Relaxed structures: Cmcm ZrSi2(001) on Ia-3 Y2O3(110)

3 cells of ZrSi2(001) on 1 of Y2O3(110), with [310] along [1-1-1]; the film is strained by +1.1% and −4.2% in the plane and +1.2% along its normal. The learned potential PET-MAD placed the film on the substrate, for up to three pairs of terminations. DFT then relaxed up to 6 Å on each side of the interface, with the rest of the substrate held and the rest of the film rigid, and the same atoms of each slab alone.

The interface (60 O, 42 Si, 40 Y and 21 Zr atoms), relaxed in r2SCAN+rVV10:
163
Lattice="9.167 0 0 -3.0557 8.6428 0 0 0 44.8" pbc="T T F"
O 5.155 0.825 7.061
Y 1.737 5.123 7.108
O 3.927 5.138 7.148
O 5.423 8.007 7.074
Y 4.38 2.929 7.309
O -0.431 5.522 7.27
Y -1.753 7.263 7.322
O 2.05 3.072 7.394
Y 7.308 1.183 7.482
O 6.492 3.27 7.456
Y 4.395 6.605 8.686
O -0.757 8.548 8.687
O 2.039 6.404 8.817
Y -1.496 4.283 8.937
O -0.489 2.272 8.971
Y 1.501 8.625 9.004
O 6.604 6.33 9.093
O 6.793 0.095 9.34
Y 1.686 2.013 9.289
O 4.019 2.173 9.332
O 4.067 5.609 10.73
Y -1.328 7.403 10.703
O 6.594 3.25 10.751
O -0.473 5.261 10.834
Y 7.82 1.367 10.914
Y 1.728 5.679 10.933
O 2.052 3.471 11
O 0.85 0.788 11.089
O 0.835 7.836 11.076
Y 4.398 3.394 11.154
Y 7.441 4.462 12.54
O -2.329 6.713 12.545
O 3.917 8.638 12.463
O 3.783 1.839 12.701
Y 1.528 2.161 12.783
Y 4.583 6.482 12.783
O -0.727 2.482 12.864
O 2.329 6.251 13.021
Y 1.726 8.502 13.026
O 5.25 4.326 13.102
Y 7.838 0.94 14.411
O 2.194 3.515 14.49
O -0.862 5.123 14.499
O 0.994 0.853 14.572
Y 4.385 2.96 14.654
Y -1.726 7.282 14.654
O 0.473 7.704 14.736
O 5.638 1.08 14.818
O 5.117 7.377 14.809
Y 1.329 5.542 14.897
O 5.385 4.231 16.206
O 8.173 2.119 16.287
Y 1.329 2.301 16.282
O 2.583 6.624 16.444
Y 4.583 0 16.525
Y -1.528 4.321 16.525
O 3.529 2.018 16.607
O 0.727 4.412 16.844
Y 4.782 6.342 16.768
O -2.061 6.524 16.763
O 0.994 1.265 18.241
Y 4.782 3.101 18.153
O 0.473 7.563 18.233
O 5.638 0.939 18.314
Y 7.838 1.361 18.396
Y 1.726 5.683 18.396
O 5.117 7.789 18.479
O 6.973 3.52 18.552
O 3.917 5.128 18.56
Y -1.726 7.703 18.64
O 0.814 4.332 19.917
O 3.796 2.379 20.015
Y 4.381 0.153 20.051
Y 1.526 2.183 20.22
O 6.856 6.185 20.224
Y 4.598 6.49 20.256
O 2.348 6.836 20.292
O 8.43 1.897 20.484
Y -1.347 4.175 20.513
O 2.176 0.011 20.73
Y 1.718 5.315 21.84
O 5.223 0.843 22.043
O 4.025 5.183 21.962
Y 4.42 3.023 22.142
O 2.129 3.129 22.143
O 5.267 7.783 22.062
O 6.608 3.376 22.224
O -0.498 5.407 22.34
Y -1.74 7.241 22.281
Y 7.444 1.193 22.389
O 2.079 6.677 23.458
O -0.37 2.344 23.552
Y 4.252 6.583 23.71
Y 1.669 1.927 23.847
Y -1.388 4.209 23.971
O -0.829 8.477 24.008
Y 1.498 8.63 24.016
O 3.901 2.313 24.241
O 6.248 5.78 24.22
O 7 0.094 24.489
Si 4.883 8.523 25.989
Zr 3.92 2.757 26.314
Si 3.165 5.449 26.365
Zr 5.964 5.755 26.37
Zr -1.262 8.478 26.431
Si 1.094 2.596 26.476
Si 6.674 2.992 26.564
Si -0.416 5.837 26.556
Si 4.56 0.111 26.789
Si 5.641 1.595 28.307
Zr 8.433 1.698 28.259
Si 2.289 1.757 28.299
Si -1.506 4.455 28.264
Zr 1.358 4.59 28.297
Si 4.29 4.684 28.286
Si 0.485 7.265 28.318
Zr 3.364 7.476 28.299
Si 6.18 7.637 28.26
Si 4.667 0.08 30.189
Si 0.996 2.657 30.15
Zr 3.902 2.787 30.192
Si 6.717 2.968 30.18
Si 3.043 5.557 30.162
Zr 5.937 5.677 30.19
Si -0.434 5.825 30.192
Si 5.063 8.441 30.166
Zr -1.21 8.531 30.184
Si 5.65 1.543 32.037
Zr 8.437 1.732 32.039
Si 2.209 1.817 32.038
Si -1.48 4.424 32.037
Zr 1.307 4.613 32.039
Si 4.246 4.697 32.038
Si 0.557 7.305 32.037
Zr 3.344 7.494 32.039
Si 6.283 7.578 32.038
Si 4.664 0.08 33.853
Si 0.936 2.714 33.888
Zr 3.916 2.771 33.871
Si 6.701 2.961 33.853
Si 2.973 5.595 33.888
Zr 5.953 5.651 33.871
Si -0.429 5.842 33.853
Zr -1.177 8.532 33.871
Si 5.01 8.476 33.888
Si 2.156 1.855 35.727
Si 4.193 4.736 35.727
Si 6.23 7.617 35.727
Si 5.653 1.542 35.762
Zr 8.453 1.721 35.795
Si -1.477 4.423 35.762
Zr 1.323 4.602 35.795
Si 0.56 7.304 35.762
Zr 3.36 7.483 35.795
Si 4.622 0.111 37.465
Zr 3.912 2.775 37.49
Si 6.659 2.992 37.465
Zr 5.949 5.655 37.49
Si -0.471 5.873 37.465
Zr -1.181 8.536 37.49
Si 1.15 2.563 37.747
Si 3.187 5.444 37.747
Si 5.224 8.325 37.747

The strained slab of Cmcm ZrSi2(001) alone (42 Si and 21 Zr atoms), relaxed in r2SCAN+rVV10:
63
Lattice="9.167 0 0 -3.0557 8.6428 0 0 0 25.6" pbc="T T F"
Si 1.156 2.57 7.088
Si 3.193 5.451 7.088
Si 5.23 8.332 7.088
Si 4.625 0.117 7.311
Zr 3.903 2.788 7.303
Si 6.662 2.998 7.311
Zr 5.94 5.669 7.303
Si -0.468 5.879 7.311
Zr -1.19 8.55 7.303
Si 5.645 1.557 9.035
Zr 8.467 1.721 9.025
Si -1.485 4.438 9.035
Zr 1.337 4.602 9.025
Si 0.552 7.318 9.035
Zr 3.375 7.483 9.025
Si 2.193 1.837 9.083
Si 4.23 4.718 9.083
Si 6.267 7.599 9.083
Si 4.672 0.084 10.919
Si 0.978 2.695 10.929
Zr 3.903 2.788 10.944
Si 6.709 2.964 10.919
Si 3.015 5.576 10.929
Zr 5.94 5.669 10.944
Si -0.421 5.845 10.919
Si 5.053 8.457 10.929
Zr -1.19 8.55 10.944
Si 5.645 1.557 12.801
Zr 8.431 1.745 12.803
Si 2.204 1.83 12.802
Si -1.485 4.438 12.801
Zr 1.302 4.626 12.803
Si 4.241 4.711 12.802
Si 0.552 7.319 12.801
Zr 3.339 7.507 12.803
Si 6.278 7.592 12.802
Si 4.659 0.093 14.617
Zr 3.911 2.784 14.635
Si 6.696 2.974 14.617
Zr 5.948 5.665 14.635
Si -0.434 5.855 14.617
Zr -1.182 8.546 14.635
Si 0.93 2.728 14.652
Si 2.967 5.609 14.652
Si 5.005 8.49 14.652
Si 5.648 1.556 16.526
Si 2.151 1.869 16.491
Si -1.482 4.437 16.526
Si 4.188 4.75 16.491
Si 0.555 7.318 16.526
Si 6.225 7.63 16.491
Zr 8.448 1.734 16.559
Zr 1.318 4.615 16.559
Zr 3.355 7.496 16.559
Si 4.617 0.125 18.229
Si 6.654 3.006 18.229
Si -0.476 5.886 18.229
Zr 3.906 2.788 18.254
Zr 5.943 5.669 18.254
Zr -1.187 8.55 18.254
Si 1.145 2.576 18.511
Si 3.182 5.457 18.511
Si 5.219 8.338 18.511
